Relaxed structures from a DFT study of interstitial H in amorphous In-Ga-Zn oxide (In:Ga:Zn = 2:3:1)

They can include metastable forms and reference structures, such as a clean host or a free molecule. Learned potentials proposed many of the starting structures, and made any amorphous part.

A periodic cell (Ga36HIn24O102Zn12, charge -1), relaxed in r2SCAN:
175
Lattice="12.9499 0 0 0 12.9499 0 0 0 12.9499" pbc="T T T"
O 7.911 6.346 0.106
O 11.749 9.627 0.055
In 11.609 3.188 0.217
O 0.247 6.934 0.181
Ga 0.347 12.88 0.391
O 6.324 8.832 0.546
Zn 9.976 10.321 0.468
O 0.274 1.885 0.595
O 4.986 0.78 0.721
Zn 9.524 5.545 0.762
O 6.742 11.402 0.96
In 6.516 5.171 1.157
O 1.53 11.619 1.262
O 3.091 5.538 1.385
O 10.069 2.027 1.491
O 9.509 11.939 1.522
O 2.628 2.511 1.571
Ga 8.3 2.503 1.583
O 5.493 3.385 1.599
In 12.247 8.368 1.644
In 3.034 0.241 1.677
O 12.468 4.325 1.843
O 12.128 12.614 1.845
In 1.112 5.773 1.926
O 10.383 6.793 1.88
O 1.907 8.403 1.883
Ga 7.808 12.462 1.946
In 3.928 7.705 2.11
Ga 6.617 9.822 2.104
O 8.248 4.273 2.177
O 10.24 9.496 2.277
O 5.707 6.598 2.406
O 7.412 1.172 2.513
Ga 10.881 0.802 2.591
In 0.775 2.543 2.678
In 3.734 3.959 2.725
Zn 5.506 1.384 2.764
O 4.932 9.583 2.815
Ga 9.508 7.981 3.034
O 7.733 8.458 2.987
O 12.923 6.942 3.146
O 4.406 12.587 3.111
Zn 11.445 5.695 3.236
In 0.588 11.692 3.192
O 1.671 0.65 3.339
O 12.891 9.623 3.285
Ga 9.644 11.008 3.276
O 7.678 11.159 3.363
O 12.012 1.93 3.578
O 1.638 4.268 3.667
Ga 6.707 7.137 3.835
Ga 1.656 8.764 3.796
Ga 4.135 10.916 3.829
O 10.217 12.677 3.974
O 4.44 2.318 4.1
Ga 8.475 4.251 4.074
O 3.114 7.635 4.094
O 2.322 10.615 4.196
O 4.568 4.986 4.296
O 9.261 2.481 4.382
O 8.118 6.106 4.436
O 10.274 4.882 4.546
O 10.596 7.558 4.508
Zn 2.984 1.216 4.747
O 10.049 10.159 4.851
In 11.173 3.015 5.093
O 7.062 3.46 5.055
In 11.875 9.18 5.145
Zn 6.978 11.615 5.161
O 12.612 11.584 5.227
O 5.882 7.76 5.317
Ga 5.233 3.599 5.415
O 5.073 11.086 5.4
Ga 1.408 4.396 5.549
Ga 11.041 12.565 5.645
Ga 8.062 1.982 5.702
In 4.077 6.54 5.659
Ga 9.596 6.495 5.663
O 0.9 8.758 5.663
O 7.149 0.433 5.847
O 2.265 2.862 6.021
O 12.543 4.334 6.031
O 2.383 0.198 6.251
O 11.298 1.314 6.291
O 2.038 5.974 6.304
In 1.441 11.318 6.329
O 7.671 10.345 6.548
O 8.773 8.055 6.556
Ga 9.488 9.962 6.596
Ga 6.916 8.42 6.687
O 5.006 4.972 6.776
O 5.251 2.403 6.983
Ga 1.128 7.469 6.954
Ga 4.461 10.74 7.078
O 10.133 11.78 7.061
O 11.215 9.404 7.267
Zn 5.966 0.702 7.401
Ga 1.941 1.658 7.354
O 8.853 2.452 7.355
O 9.949 5.853 7.365
H 4.066 7.368 7.391
O 2.792 10.208 7.415
O 12.334 7.02 7.475
Ga 12.067 5.162 7.673
O 5.629 9.415 7.711
In 10.856 1.863 8.229
Ga 4.999 3.817 8.159
O 6.944 7.19 8.197
O 5.234 12.037 8.182
O 0.345 1.771 8.343
Zn 6.861 10.876 8.266
O 0.599 11.605 8.302
Ga 8.779 6.93 8.439
In 11.546 11.166 8.528
O 0.715 4.877 8.643
O 1.896 7.801 8.584
O 11.301 3.832 8.785
O 2.935 1.126 8.85
Ga 7.808 2.614 8.887
Ga 11.611 8.025 8.92
O 3.368 3.865 8.996
In 5.012 7.865 8.989
O 7.189 0.878 9.052
In 2.478 5.812 9.109
O 6.509 3.885 9.236
O 9.733 8.415 9.245
O 11.288 0.208 9.375
In 2.031 9.817 9.442
In 1.049 0.24 9.732
Zn 0.251 3.364 9.728
O 12.597 9.441 9.674
O 8.083 10.949 9.667
Zn 4.312 12.747 9.882
O 8.64 5.869 9.993
O 4.475 6.108 10.023
O 9.159 2.851 10.105
O 3.978 9.252 10.118
Ga 3.204 2.483 10.195
O 11.66 6.629 10.266
O 2.564 11.788 10.296
Ga 9.246 9.752 10.43
Ga 7.518 12.601 10.384
In 10.339 4.752 10.466
In 6.614 5.657 10.465
O 10.703 10.907 10.686
O 4.734 1.626 10.763
O 1.378 2.162 10.828
O 6.449 7.834 10.966
O 1.851 6.095 11.116
O 5.906 12.086 11.089
Ga 10.817 12.856 11.132
O 8.911 0.16 11.448
Ga 0.044 6.072 11.448
Ga 12.485 10.195 11.447
O 12.383 4.309 11.464
O 1.37 9.713 11.651
O 12.659 12.216 11.677
Ga 9.113 2.067 11.774
O 10.933 1.625 11.863
O 3.271 3.479 12.01
In 4.876 9.139 11.955
In 3.631 5.613 12.141
O 5.673 4.818 12.184
O 8.906 9.245 12.151
Zn 2.414 11.338 12.233
Ga 7.576 8.015 12.445
In 5.337 2.585 12.527
O 9.849 4.152 12.482
O 2.24 0.456 12.656
Ga 1.951 2.309 12.679
O 7.598 2.39 12.801
Zn 1.806 8.262 12.841
Ga 5.428 12.136 12.849
O 3.713 7.655 12.864
O 4.134 10.85 12.923

A periodic cell (Ga36HIn24O102Zn12, charge -1), relaxed in HSE06:
175
Lattice="12.9499 0 0 0 12.9499 0 0 0 12.9499" pbc="T T T"
O 11.763 9.609 0.05
O 7.89 6.348 0.126
In 11.613 3.182 0.203
O 0.254 6.933 0.181
Ga 0.34 12.874 0.395
O 6.335 8.847 0.53
Zn 9.983 10.29 0.468
O 0.274 1.879 0.582
O 4.969 0.776 0.716
Zn 9.506 5.55 0.76
O 6.726 11.407 0.986
In 6.503 5.17 1.165
O 1.526 11.628 1.273
O 3.067 5.527 1.392
O 10.067 2.018 1.489
O 9.506 11.912 1.519
O 2.62 2.5 1.57
Ga 8.301 2.496 1.583
O 5.473 3.396 1.587
In 3.018 0.244 1.683
In 12.26 8.374 1.651
O 12.476 4.312 1.816
In 1.093 5.755 1.91
O 10.374 6.792 1.882
O 1.916 8.414 1.895
O 12.138 12.623 1.862
Ga 7.818 12.449 1.957
In 3.918 7.696 2.127
Ga 6.61 9.817 2.1
O 8.229 4.261 2.182
O 10.254 9.487 2.281
O 5.702 6.597 2.411
O 7.406 1.162 2.493
Ga 10.892 0.813 2.597
In 0.766 2.54 2.659
In 3.722 3.947 2.719
Zn 5.497 1.357 2.76
O 4.931 9.578 2.815
Ga 9.511 7.98 3.034
O 7.737 8.46 2.977
O 12.921 6.936 3.118
O 4.392 12.569 3.088
Zn 11.431 5.713 3.24
In 0.595 11.689 3.197
O 1.662 0.657 3.337
O 12.896 9.623 3.292
Ga 9.656 11.007 3.271
O 7.693 11.158 3.373
O 12.008 1.958 3.57
O 1.622 4.25 3.657
Ga 6.713 7.146 3.83
Ga 1.662 8.772 3.806
Ga 4.131 10.91 3.828
O 10.232 12.676 3.967
O 4.439 2.314 4.089
Ga 8.476 4.255 4.074
O 3.122 7.644 4.103
O 2.321 10.614 4.203
O 4.535 4.968 4.293
O 9.261 2.493 4.397
O 8.123 6.111 4.423
O 10.274 4.882 4.549
O 10.594 7.559 4.51
Zn 2.956 1.246 4.75
O 10.076 10.167 4.845
In 11.172 3.023 5.089
O 7.067 3.469 5.061
In 11.879 9.173 5.145
Zn 6.978 11.623 5.17
O 12.632 11.6 5.226
O 5.887 7.746 5.316
Ga 5.236 3.598 5.404
O 5.063 11.093 5.398
Ga 1.406 4.397 5.533
Ga 11.051 12.566 5.638
Ga 8.066 1.996 5.715
In 4.078 6.531 5.65
Ga 9.58 6.51 5.668
O 0.886 8.726 5.656
O 7.158 0.446 5.85
O 2.255 2.869 6.025
O 12.546 4.323 6.037
O 2.369 0.218 6.259
O 11.296 1.322 6.28
O 2.033 5.972 6.281
In 1.433 11.355 6.352
O 8.765 8.08 6.525
Ga 9.492 9.959 6.58
O 7.676 10.355 6.556
Ga 6.916 8.431 6.677
O 5.012 4.975 6.758
O 5.25 2.412 6.976
Ga 1.127 7.454 6.954
O 10.153 11.77 7.047
Ga 4.456 10.744 7.077
O 11.216 9.401 7.267
Zn 5.976 0.711 7.402
Ga 1.937 1.675 7.36
O 8.859 2.448 7.369
O 9.91 5.873 7.366
H 4.064 7.354 7.393
O 2.778 10.241 7.426
O 12.34 6.999 7.501
Ga 12.11 5.144 7.687
O 5.617 9.415 7.699
Ga 5.007 3.827 8.144
In 10.871 1.866 8.213
O 6.952 7.223 8.194
O 5.237 12.04 8.176
Zn 6.856 10.868 8.269
O 0.575 11.632 8.305
O 0.346 1.767 8.356
Ga 8.77 6.925 8.455
In 11.54 11.166 8.526
O 1.906 7.792 8.577
O 0.744 4.859 8.654
O 2.94 1.145 8.848
O 11.297 3.836 8.784
Ga 7.815 2.623 8.896
Ga 11.61 8.021 8.929
O 3.393 3.882 9.006
In 5.022 7.857 8.978
O 7.19 0.892 9.061
In 2.487 5.817 9.132
O 6.514 3.899 9.221
O 9.735 8.408 9.247
O 11.243 0.212 9.356
In 2.054 9.799 9.451
In 1.088 0.241 9.716
Zn 0.251 3.357 9.749
O 12.604 9.436 9.673
O 8.066 10.943 9.682
Zn 4.33 12.756 9.886
O 8.625 5.868 10.008
O 4.478 6.12 10.03
O 9.144 2.878 10.124
O 3.989 9.226 10.12
Ga 3.215 2.497 10.195
O 11.661 6.62 10.275
O 2.57 11.782 10.279
Ga 9.249 9.754 10.424
Ga 7.525 12.608 10.383
In 10.332 4.756 10.464
In 6.602 5.646 10.48
O 10.707 10.905 10.666
O 4.732 1.643 10.776
O 1.399 2.146 10.825
O 6.445 7.815 10.975
O 1.854 6.084 11.126
O 5.918 12.121 11.103
Ga 10.82 12.864 11.117
O 8.918 0.166 11.438
Ga 12.49 10.195 11.443
O 12.39 4.303 11.459
Ga 0.045 6.065 11.455
O 1.376 9.714 11.647
O 12.643 12.209 11.687
Ga 9.112 2.067 11.773
O 10.928 1.628 11.861
O 3.265 3.478 12.019
In 4.871 9.105 11.958
O 8.911 9.228 12.137
O 5.663 4.82 12.192
In 3.625 5.604 12.157
Zn 2.421 11.341 12.225
Ga 7.576 8.009 12.441
In 5.332 2.582 12.537
O 9.876 4.169 12.481
O 2.234 0.442 12.664
Ga 1.956 2.292 12.675
O 7.603 2.397 12.803
O 3.715 7.638 12.882
Zn 1.81 8.263 12.854
O 4.146 10.834 12.885
Ga 5.426 12.13 12.856

A periodic cell (Ga36In24O102Zn12), relaxed in r2SCAN:
174
Lattice="12.9499 0 0 0 12.9499 0 0 0 12.9499" pbc="T T T"
O 11.728 9.62 0.018
O 4.093 10.922 0.035
O 7.894 6.352 0.094
In 11.586 3.19 0.211
O 0.247 6.931 0.173
Ga 0.305 12.883 0.379
Zn 9.974 10.345 0.463
O 0.25 1.885 0.577
O 6.335 8.848 0.594
O 4.964 0.806 0.736
Zn 9.514 5.561 0.767
O 6.715 11.421 0.971
In 6.496 5.189 1.165
O 1.481 11.618 1.242
O 3.082 5.541 1.379
O 10.049 2.043 1.491
O 9.486 11.949 1.522
O 2.6 2.495 1.553
Ga 8.28 2.517 1.569
O 5.486 3.396 1.578
In 12.211 8.363 1.621
In 3.001 0.216 1.659
O 12.448 4.322 1.846
O 12.088 12.624 1.837
In 1.095 5.755 1.911
O 10.366 6.815 1.889
O 1.911 8.441 1.869
Ga 7.791 12.48 1.945
In 3.919 7.727 2.091
O 8.227 4.284 2.178
Ga 6.612 9.851 2.151
O 10.211 9.509 2.264
O 5.691 6.618 2.417
O 7.398 1.189 2.512
Ga 10.849 0.813 2.593
In 0.748 2.535 2.666
In 3.713 3.917 2.685
Zn 5.488 1.36 2.751
O 4.914 9.589 2.824
O 7.718 8.472 3.045
O 12.929 6.953 3.124
Ga 9.499 8.005 3.057
O 4.358 12.591 3.122
Zn 11.438 5.714 3.244
In 0.545 11.691 3.172
O 1.638 0.642 3.323
O 12.846 9.624 3.265
Ga 9.618 11.014 3.275
O 7.646 11.175 3.371
O 11.991 1.929 3.583
O 1.64 4.263 3.652
Ga 1.608 8.772 3.764
Ga 4.092 10.914 3.823
Ga 6.698 7.131 3.851
O 10.181 12.679 3.974
O 4.431 2.292 4.088
Ga 8.454 4.244 4.077
O 3.089 7.654 4.066
O 4.622 4.915 4.233
O 2.28 10.62 4.184
O 9.245 2.482 4.391
O 10.26 4.884 4.547
O 8.099 6.097 4.458
O 10.603 7.555 4.511
Zn 2.981 1.174 4.706
O 9.981 10.119 4.837
In 11.163 3.023 5.096
O 7.052 3.464 5.087
In 11.853 9.205 5.149
Zn 6.938 11.613 5.178
O 12.553 11.57 5.214
O 5.809 7.687 5.344
Ga 5.216 3.56 5.403
O 5.037 11.067 5.395
Ga 1.396 4.385 5.535
In 4.03 6.451 5.475
O 0.887 8.762 5.637
Ga 10.997 12.577 5.644
Ga 8.049 1.972 5.709
Ga 9.603 6.483 5.656
O 7.108 0.434 5.861
O 2.29 2.88 6.011
O 12.539 4.361 6.023
O 2.379 0.205 6.235
O 2.074 5.981 6.241
O 11.279 1.317 6.293
In 1.39 11.354 6.311
O 8.731 8.013 6.558
Ga 9.434 9.943 6.588
O 7.593 10.282 6.563
Ga 6.864 8.37 6.694
O 4.915 5.072 6.784
Ga 1.207 7.493 6.922
O 5.245 2.457 6.99
O 10.069 11.766 7.037
Ga 4.398 10.732 7.06
Ga 1.95 1.673 7.334
O 11.17 9.395 7.263
Zn 5.921 0.716 7.414
O 8.841 2.447 7.358
O 10.035 5.904 7.372
O 2.723 10.253 7.422
O 12.452 7.058 7.528
Ga 12.075 5.199 7.673
O 5.472 9.3 7.669
In 10.847 1.889 8.228
Ga 4.997 3.885 8.154
O 6.939 7.217 8.242
O 5.21 12.005 8.167
O 0.349 1.798 8.313
Zn 6.781 10.817 8.261
O 0.534 11.656 8.257
Ga 8.796 6.943 8.432
O 2.284 7.78 8.401
In 11.505 11.179 8.495
O 0.735 4.884 8.623
O 2.943 1.124 8.828
O 11.31 3.852 8.784
Ga 7.794 2.605 8.885
Ga 11.616 8.037 8.917
O 3.383 3.863 9.012
O 7.144 0.879 9.053
In 2.506 5.789 9.098
O 6.513 3.902 9.216
In 5.141 7.958 9.222
O 9.738 8.412 9.249
O 11.275 0.226 9.356
In 2.059 9.806 9.447
O 12.68 9.413 9.64
In 1.024 0.251 9.689
Zn 0.256 3.372 9.708
O 8.02 10.905 9.652
Zn 4.286 12.733 9.883
O 8.648 5.867 9.973
O 4.521 6.125 9.954
O 9.146 2.85 10.101
Ga 3.201 2.466 10.185
O 4.01 9.353 10.204
O 11.666 6.632 10.257
O 2.527 11.794 10.271
Ga 9.23 9.752 10.417
Ga 7.488 12.577 10.362
In 10.347 4.754 10.468
In 6.648 5.632 10.492
O 10.712 10.883 10.603
O 4.718 1.609 10.777
O 1.372 2.155 10.805
O 6.443 7.855 11.014
O 1.862 6.151 11.086
O 5.881 12.069 11.092
Ga 10.812 12.852 11.107
O 8.899 0.129 11.409
Ga 0.05 6.072 11.438
Ga 12.491 10.187 11.417
O 12.4 4.308 11.461
O 1.377 9.715 11.643
O 12.624 12.204 11.667
Ga 9.09 2.035 11.754
O 10.906 1.615 11.865
O 3.25 3.488 12
In 3.612 5.617 12.146
In 4.865 9.216 12.066
O 8.893 9.274 12.147
O 5.65 4.835 12.18
Zn 2.385 11.361 12.214
In 5.318 2.595 12.522
O 9.847 4.182 12.479
Ga 7.582 8.04 12.481
O 2.216 0.453 12.642
Ga 1.927 2.305 12.659
O 7.586 2.382 12.784
Zn 1.792 8.267 12.841
O 3.712 7.665 12.857
Ga 5.417 12.178 12.855

A periodic cell (Ga36HIn24O102Zn12, charge +1), relaxed in r2SCAN:
175
Lattice="12.9499 0 0 0 12.9499 0 0 0 12.9499" pbc="T T T"
O 11.723 9.677 0.006
O 7.863 6.382 0.13
Ga 0.128 0.153 0.176
In 11.557 3.272 0.228
O 0.246 6.931 0.182
Zn 9.969 10.415 0.44
O 0.245 2.02 0.533
O 6.282 8.818 0.618
O 4.937 0.721 0.729
Zn 9.518 5.631 0.772
O 6.746 11.406 0.954
In 6.506 5.174 1.25
O 3.064 5.527 1.428
O 1.77 11.264 1.431
O 10.082 2.054 1.479
O 9.527 12.053 1.521
O 2.636 2.432 1.571
Ga 8.319 2.522 1.59
In 12.165 8.372 1.575
H 2.015 10.303 1.569
In 3.026 0.139 1.683
O 5.457 3.364 1.692
O 12.208 12.604 1.706
O 1.979 8.667 1.827
O 12.391 4.348 1.905
In 1.058 5.689 1.887
O 10.397 6.879 1.896
Ga 7.793 12.494 1.933
In 3.93 7.76 2.091
Ga 6.599 9.854 2.147
O 8.251 4.291 2.188
O 10.136 9.555 2.222
Ga 10.863 0.729 2.484
O 7.408 1.198 2.511
O 5.605 6.496 2.559
Zn 5.499 1.391 2.656
In 0.769 2.481 2.666
In 3.689 3.952 2.775
O 4.911 9.597 2.842
O 7.687 8.464 3.038
O 0.093 7.024 3.105
Ga 9.487 8.056 3.082
O 12.787 9.624 3.234
In 0.529 11.657 3.187
O 4.306 12.584 3.235
O 1.616 0.559 3.27
Zn 11.461 5.837 3.33
Ga 9.585 11.029 3.279
O 7.634 11.22 3.378
O 11.997 1.845 3.521
O 1.631 4.207 3.631
Ga 1.52 8.665 3.748
Ga 6.684 7.143 3.89
Ga 4.052 10.857 3.879
O 10.256 12.657 3.931
O 4.404 2.197 4.042
O 3.058 7.618 4.032
Ga 8.483 4.269 4.084
O 2.245 10.572 4.243
O 9.236 2.489 4.389
O 8.096 6.107 4.463
O 10.623 7.531 4.498
Zn 3.081 0.889 4.622
O 4.444 4.807 4.603
O 10.274 4.894 4.553
O 9.938 10.074 4.791
In 11.187 3.018 5
O 7.041 3.484 5.059
In 11.819 9.235 5.154
O 12.556 11.559 5.205
Zn 6.887 11.706 5.206
Ga 5.219 3.301 5.304
O 5.784 7.688 5.372
O 5.017 11.072 5.421
Ga 1.415 4.357 5.523
In 3.954 6.552 5.596
O 0.83 8.746 5.63
Ga 11.036 12.613 5.62
Ga 8.056 2.009 5.725
Ga 9.557 6.532 5.691
O 6.954 0.569 5.865
O 2.368 2.919 6.042
O 12.555 4.301 6.017
O 1.945 6.016 6.142
O 2.359 0.188 6.215
O 11.297 1.353 6.256
In 1.397 11.304 6.302
O 8.71 8.114 6.444
Ga 9.395 9.976 6.552
O 7.562 10.37 6.555
Ga 6.869 8.433 6.681
Ga 1.089 7.464 6.918
O 10.065 11.789 6.961
O 5.26 2.768 7.062
Ga 4.403 10.746 7.098
Ga 1.978 1.686 7.3
O 11.138 9.411 7.255
O 8.827 2.489 7.37
O 9.877 5.905 7.392
O 2.733 10.241 7.436
Zn 5.856 0.868 7.486
O 12.334 7.002 7.507
O 4.427 5.961 7.601
Ga 12.161 5.133 7.678
O 5.479 9.315 7.698
In 10.84 1.93 8.179
Ga 4.992 4.237 8.199
O 6.975 7.248 8.195
O 0.509 11.652 8.229
O 5.222 12.064 8.153
O 0.387 1.803 8.325
Zn 6.753 10.799 8.294
O 2.101 7.784 8.416
Ga 8.758 6.92 8.509
In 11.472 11.191 8.458
O 0.786 4.871 8.652
O 3.001 1.128 8.781
O 11.322 3.864 8.782
Ga 7.782 2.735 8.895
Ga 11.57 8.031 8.913
O 7.074 1.025 9.078
O 3.425 3.885 9.079
In 2.564 5.822 9.086
In 5.074 7.738 9.053
O 6.546 4.089 9.197
O 11.18 0.243 9.274
O 9.706 8.425 9.251
In 2.046 9.743 9.432
In 1.072 0.224 9.625
O 12.643 9.41 9.624
O 8.073 10.991 9.588
Zn 0.314 3.348 9.74
Zn 4.307 12.706 9.874
O 9.136 2.905 10.127
O 8.658 5.913 10.085
O 3.976 9.161 10.111
Ga 3.254 2.444 10.164
O 2.555 11.772 10.238
O 4.558 6.096 10.259
O 11.657 6.644 10.272
Ga 7.484 12.645 10.296
Ga 9.196 9.781 10.404
In 10.363 4.778 10.466
O 10.693 10.905 10.588
In 6.692 5.668 10.699
O 1.449 2.08 10.831
O 4.68 1.537 10.871
O 6.502 7.899 10.997
O 5.916 12.051 11.041
Ga 10.759 12.869 11.021
O 1.871 6.183 11.096
O 8.874 0.17 11.376
Ga 0.066 6.078 11.411
Ga 12.467 10.186 11.376
O 12.417 4.307 11.45
O 12.616 12.242 11.546
O 1.356 9.716 11.639
Ga 9.093 2.052 11.763
O 10.919 1.591 11.891
O 3.278 3.47 12.043
In 4.872 9.107 11.953
In 3.621 5.592 12.173
O 8.869 9.345 12.151
Zn 2.401 11.334 12.153
O 5.693 4.752 12.309
O 9.841 4.236 12.49
Ga 7.584 8.088 12.507
In 5.322 2.58 12.578
Ga 1.978 2.288 12.682
O 2.007 0.319 12.799
O 7.593 2.377 12.818
Zn 1.802 8.212 12.79
Ga 5.45 12.112 12.798
O 3.712 7.635 12.892
O 4.127 10.855 12.861

A periodic cell (Ga36HIn24O102Zn12, charge +1), relaxed in HSE06:
175
Lattice="12.9499 0 0 0 12.9499 0 0 0 12.9499" pbc="T T T"
Ga 0.128 0.132 0.182
In 11.57 3.257 0.201
O 7.854 6.388 0.168
O 0.249 6.93 0.179
Zn 9.969 10.383 0.438
O 0.246 1.994 0.508
O 6.293 8.838 0.603
O 4.917 0.716 0.726
Zn 9.517 5.641 0.774
O 6.723 11.416 0.981
In 6.5 5.169 1.259
O 3.046 5.514 1.433
O 10.087 2.042 1.471
O 1.781 11.261 1.459
O 9.518 12.026 1.517
O 2.626 2.419 1.567
Ga 8.328 2.516 1.581
In 12.163 8.37 1.581
H 2.024 10.304 1.589
In 3.011 0.143 1.693
O 5.437 3.372 1.682
O 12.217 12.604 1.722
O 1.99 8.668 1.844
O 12.443 4.303 1.853
In 1.045 5.68 1.871
O 10.4 6.884 1.908
Ga 7.799 12.486 1.941
In 3.921 7.753 2.11
Ga 6.589 9.854 2.145
O 8.237 4.276 2.189
O 10.148 9.548 2.228
Ga 10.884 0.745 2.493
O 7.404 1.195 2.486
O 5.61 6.508 2.55
Zn 5.494 1.39 2.642
In 0.757 2.49 2.637
In 3.674 3.943 2.769
O 4.904 9.598 2.842
O 7.685 8.472 3.034
O 0.088 7.013 3.082
Ga 9.482 8.061 3.083
O 12.795 9.618 3.239
In 0.536 11.652 3.195
O 4.282 12.582 3.235
O 1.601 0.565 3.265
Ga 9.596 11.036 3.267
Zn 11.451 5.892 3.383
O 7.645 11.222 3.384
O 12.001 1.871 3.52
O 1.631 4.191 3.624
Ga 1.529 8.676 3.763
Ga 6.685 7.15 3.886
Ga 4.045 10.858 3.882
O 10.272 12.663 3.921
O 4.408 2.203 4.034
O 3.062 7.623 4.046
Ga 8.492 4.272 4.08
O 2.242 10.569 4.264
O 9.239 2.5 4.404
O 8.101 6.111 4.441
O 10.609 7.543 4.51
Zn 3.063 0.907 4.613
O 4.436 4.805 4.591
O 10.28 4.893 4.555
O 9.97 10.103 4.785
In 11.188 3.024 4.999
O 7.047 3.497 5.058
In 11.822 9.241 5.157
O 12.572 11.57 5.205
Zn 6.88 11.716 5.21
Ga 5.227 3.307 5.288
O 5.785 7.672 5.372
O 5.005 11.073 5.425
Ga 1.426 4.353 5.507
In 3.957 6.54 5.592
O 0.81 8.71 5.624
Ga 11.043 12.617 5.611
Ga 8.056 2.027 5.733
Ga 9.517 6.562 5.701
O 6.961 0.585 5.865
O 2.373 2.924 6.046
O 12.571 4.289 6.015
O 1.95 6.008 6.138
O 2.353 0.205 6.218
O 11.29 1.362 6.25
In 1.393 11.339 6.321
O 8.68 8.158 6.375
Ga 9.391 9.985 6.53
O 7.561 10.392 6.564
Ga 6.859 8.453 6.671
Ga 1.081 7.444 6.918
O 10.08 11.787 6.949
O 5.265 2.787 7.048
Ga 4.395 10.748 7.101
Ga 1.985 1.701 7.303
O 11.129 9.412 7.253
O 8.825 2.485 7.382
O 9.802 5.933 7.391
O 2.717 10.265 7.45
Zn 5.869 0.873 7.484
O 12.332 6.97 7.527
O 4.434 5.969 7.6
Ga 12.223 5.101 7.687
O 5.466 9.317 7.695
O 5.218 12.067 8.149
In 10.838 1.934 8.166
Ga 4.996 4.244 8.188
O 6.982 7.292 8.198
O 0.481 11.679 8.223
O 0.4 1.8 8.334
Zn 6.747 10.803 8.295
O 2.088 7.771 8.416
In 11.463 11.194 8.451
Ga 8.739 6.911 8.55
O 0.823 4.846 8.665
O 3.012 1.141 8.779
O 11.315 3.868 8.767
Ga 7.782 2.743 8.901
Ga 11.57 8.019 8.921
O 7.076 1.034 9.085
O 3.446 3.896 9.092
In 2.579 5.826 9.102
In 5.09 7.734 9.055
O 6.548 4.101 9.187
O 11.144 0.25 9.256
O 9.707 8.413 9.257
In 2.061 9.716 9.44
In 1.111 0.222 9.6
O 12.649 9.398 9.624
O 8.052 10.982 9.608
Zn 0.32 3.332 9.758
Zn 4.321 12.713 9.878
O 9.123 2.929 10.138
O 8.641 5.905 10.116
O 3.979 9.13 10.119
Ga 3.266 2.453 10.166
O 2.559 11.761 10.217
O 4.554 6.104 10.265
O 11.659 6.631 10.28
Ga 7.487 12.649 10.298
Ga 9.2 9.782 10.396
In 10.363 4.779 10.463
O 10.696 10.902 10.562
In 6.673 5.651 10.708
O 1.475 2.056 10.829
O 4.686 1.555 10.88
O 6.491 7.87 11.012
Ga 10.764 12.878 11.006
O 1.874 6.165 11.101
O 5.922 12.083 11.055
O 8.882 0.174 11.364
O 12.428 4.297 11.433
Ga 0.07 6.068 11.414
Ga 12.467 10.181 11.369
O 1.359 9.714 11.634
O 12.593 12.229 11.561
Ga 9.089 2.048 11.753
O 10.91 1.599 11.876
In 4.865 9.074 11.962
O 3.272 3.467 12.053
O 8.871 9.326 12.136
Zn 2.41 11.331 12.136
In 3.615 5.584 12.182
O 5.687 4.754 12.319
O 9.88 4.261 12.491
Ga 7.582 8.079 12.505
In 5.314 2.581 12.587
Ga 1.983 2.265 12.678
O 2.005 0.293 12.806
O 7.601 2.388 12.813
Zn 1.801 8.217 12.809
O 4.135 10.838 12.827
Ga 5.443 12.105 12.806
O 3.711 7.62 12.913
O 11.729 9.653 12.948
